Relaxed point defects in Li3Mg2Al7Te8Sb4 (P1)

Each is one defect in a periodic cell, named by the atoms that it adds and removes. Nearby atoms may have rearranged, and its site needn't be the most stable one. Unless it was free, the lattice is the bulk crystal's, which may come from another functional.

Li in place of one Mg atom (Al28Li13Mg7Sb16Te32, charge -1), relaxed in r2SCAN+rVV10:
96
Lattice="0.001 -0.0028 14.385 6.5103 -11.5401 -7.1898 17.3698 0.012 0.0012" pbc="T T T"
Te 6.629 -10.286 -4.483
Te 15.302 -10.274 -4.479
Te 10.763 -10.256 -4.443
Te 19.45 -10.256 -4.423
Al 8.651 -8.893 -3.664
Al 17.327 -8.888 -3.708
Mg 13.066 -8.925 -3.574
Mg 21.773 -8.917 -3.64
Sb 6.505 -5.108 -1.08
Sb 10.873 -5.112 -1.082
Sb 15.176 -5.099 -1.08
Sb 19.556 -5.1 -1.086
Te 8.688 -8.84 -1.033
Te 17.307 -8.825 -1.038
Te 21.772 -8.865 -0.865
Te 13.014 -8.886 -0.838
Al 8.69 -6.369 -0.166
Al 4.343 -6.359 -0.1
Al 13.024 -6.403 -0.118
Al 17.37 -6.32 -0.15
Li 6.587 -10.236 0.018
Li 10.821 -10.202 0.02
Li 15.178 -10.226 0.016
Mg 19.519 -10.172 0.003
Al 2.135 -2.673 -0.019
Al 6.535 -2.67 -0.012
Al 10.808 -2.679 -0.027
Al 15.227 -2.659 -0.018
Sb 8.678 -6.414 2.533
Sb 13.041 -6.356 2.54
Sb 17.364 -6.381 2.544
Sb 4.356 -6.35 2.551
Te 2.141 -2.638 2.59
Te 6.527 -2.586 2.601
Te 10.812 -2.645 2.584
Te 15.22 -2.575 2.597
Te 6.624 -10.286 2.711
Te 10.76 -10.281 2.732
Te 15.311 -10.278 2.709
Te 19.452 -10.257 2.769
Al 6.512 -5.093 3.406
Al 10.871 -5.139 3.391
Al 15.171 -5.081 3.404
Al 19.563 -5.112 3.408
Al 8.693 -8.928 3.473
Mg 13.029 -8.948 3.522
Al 17.328 -8.887 3.479
Mg 21.774 -8.916 3.548
Li 12.977 -1.355 3.522
Li 4.303 -1.343 3.555
Li 8.709 -1.296 3.575
Li 17.4 -1.288 3.577
Sb 6.503 -5.112 6.112
Sb 10.867 -5.112 6.1
Sb 15.179 -5.101 6.112
Sb 19.552 -5.103 6.11
Te 8.618 -8.828 6.152
Te 17.307 -8.826 6.152
Te 13.087 -8.865 6.306
Te 21.761 -8.864 6.322
Te 13.015 -1.356 6.301
Te 4.333 -1.346 6.313
Te 8.664 -1.343 6.314
Te 17.374 -1.338 6.314
Al 17.373 -6.323 7.049
Al 4.339 -6.358 7.092
Al 13.018 -6.36 7.096
Al 8.687 -6.337 7.053
Li 6.54 -10.262 7.223
Li 15.217 -10.259 7.223
Mg 10.833 -10.173 7.185
Mg 19.517 -10.176 7.198
Al 2.175 -2.664 7.155
Al 6.494 -2.658 7.163
Al 10.798 -2.673 7.165
Al 15.238 -2.656 7.175
Sb 4.357 -6.356 9.743
Sb 8.678 -6.402 9.741
Sb 13.036 -6.364 9.744
Sb 17.364 -6.386 9.74
Te 2.139 -2.646 9.774
Te 6.524 -2.586 9.785
Te 10.816 -2.646 9.776
Te 15.217 -2.579 9.791
Al 6.502 -5.08 10.598
Al 10.873 -5.131 10.602
Al 15.174 -5.083 10.599
Al 19.564 -5.11 10.593
Li 12.979 -1.355 10.717
Li 4.295 -1.327 10.714
Li 8.705 -1.3 10.756
Li 17.402 -1.291 10.758
Te 4.333 -1.362 13.493
Te 13.016 -1.352 13.494
Te 8.674 -1.348 13.497
Te 17.366 -1.34 13.499

Mg in place of one Al atom (Al27Li12Mg9Sb16Te32, charge -1), relaxed in r2SCAN+rVV10:
96
Lattice="0.001 -0.0028 14.385 6.5103 -11.5401 -7.1898 17.3698 0.012 0.0012" pbc="T T T"
Te 6.619 -10.299 -4.489
Te 15.315 -10.303 -4.468
Te 10.762 -10.274 -4.436
Te 19.446 -10.265 -4.425
Al 8.643 -8.901 -3.711
Al 17.33 -8.895 -3.707
Mg 13.085 -8.931 -3.638
Mg 21.756 -8.92 -3.646
Sb 6.509 -5.105 -1.066
Sb 10.863 -5.094 -1.098
Sb 15.177 -5.087 -1.058
Sb 19.553 -5.108 -1.081
Te 8.604 -8.858 -1.041
Te 17.309 -8.82 -1.038
Te 13.094 -8.884 -0.867
Te 21.76 -8.863 -0.873
Al 8.731 -6.333 -0.172
Al 4.349 -6.355 -0.107
Al 12.977 -6.348 -0.124
Al 17.362 -6.317 -0.147
Li 6.524 -10.275 0.027
Li 15.23 -10.255 0.036
Mg 10.836 -10.178 -0.002
Mg 19.513 -10.168 0.012
Al 2.129 -2.676 -0.031
Al 6.532 -2.624 -0.045
Al 15.228 -2.604 -0.042
Mg 10.803 -2.524 -0.018
Sb 4.352 -6.358 2.543
Sb 8.701 -6.374 2.535
Sb 17.359 -6.385 2.546
Sb 13.023 -6.335 2.537
Te 2.131 -2.652 2.58
Te 6.524 -2.587 2.582
Te 15.223 -2.574 2.583
Te 6.627 -10.285 2.709
Te 15.313 -10.281 2.712
Te 10.82 -2.584 2.714
Te 10.764 -10.267 2.763
Te 19.44 -10.257 2.767
Al 6.505 -5.084 3.386
Al 10.883 -5.053 3.409
Al 15.167 -5.073 3.391
Al 19.558 -5.123 3.399
Al 8.653 -8.871 3.468
Mg 13.081 -8.905 3.539
Al 17.327 -8.887 3.488
Li 4.298 -1.368 3.517
Mg 21.756 -8.92 3.55
Li 12.998 -1.356 3.562
Li 8.693 -1.317 3.613
Li 17.396 -1.301 3.563
Te 8.622 -8.833 6.142
Sb 6.509 -5.101 6.097
Sb 10.862 -5.118 6.114
Sb 15.176 -5.103 6.103
Sb 19.548 -5.111 6.105
Te 17.305 -8.84 6.163
Te 13.06 -8.846 6.312
Te 21.775 -8.833 6.323
Te 4.328 -1.358 6.294
Te 8.667 -1.341 6.342
Te 13.018 -1.344 6.333
Te 17.359 -1.346 6.299
Al 8.688 -6.334 7.049
Al 17.36 -6.333 7.044
Al 4.351 -6.343 7.087
Al 13.011 -6.347 7.097
Li 6.536 -10.265 7.211
Mg 10.831 -10.194 7.182
Li 15.179 -10.248 7.233
Mg 19.546 -10.173 7.193
Al 2.127 -2.68 7.161
Al 6.537 -2.67 7.182
Al 10.808 -2.683 7.189
Al 15.222 -2.665 7.18
Sb 4.353 -6.356 9.738
Sb 8.674 -6.405 9.73
Sb 13.049 -6.361 9.735
Sb 17.358 -6.389 9.739
Te 2.13 -2.652 9.772
Te 10.816 -2.668 9.796
Te 6.517 -2.599 9.791
Te 15.226 -2.589 9.789
Al 10.878 -5.165 10.629
Al 6.499 -5.096 10.618
Al 15.176 -5.085 10.622
Al 19.558 -5.124 10.601
Li 4.291 -1.359 10.72
Li 12.991 -1.357 10.713
Li 8.695 -1.308 10.754
Li 17.399 -1.29 10.762
Te 13.156 -1.252 13.441
Te 8.517 -1.236 13.441
Te 4.287 -1.37 13.49
Te 17.403 -1.341 13.497
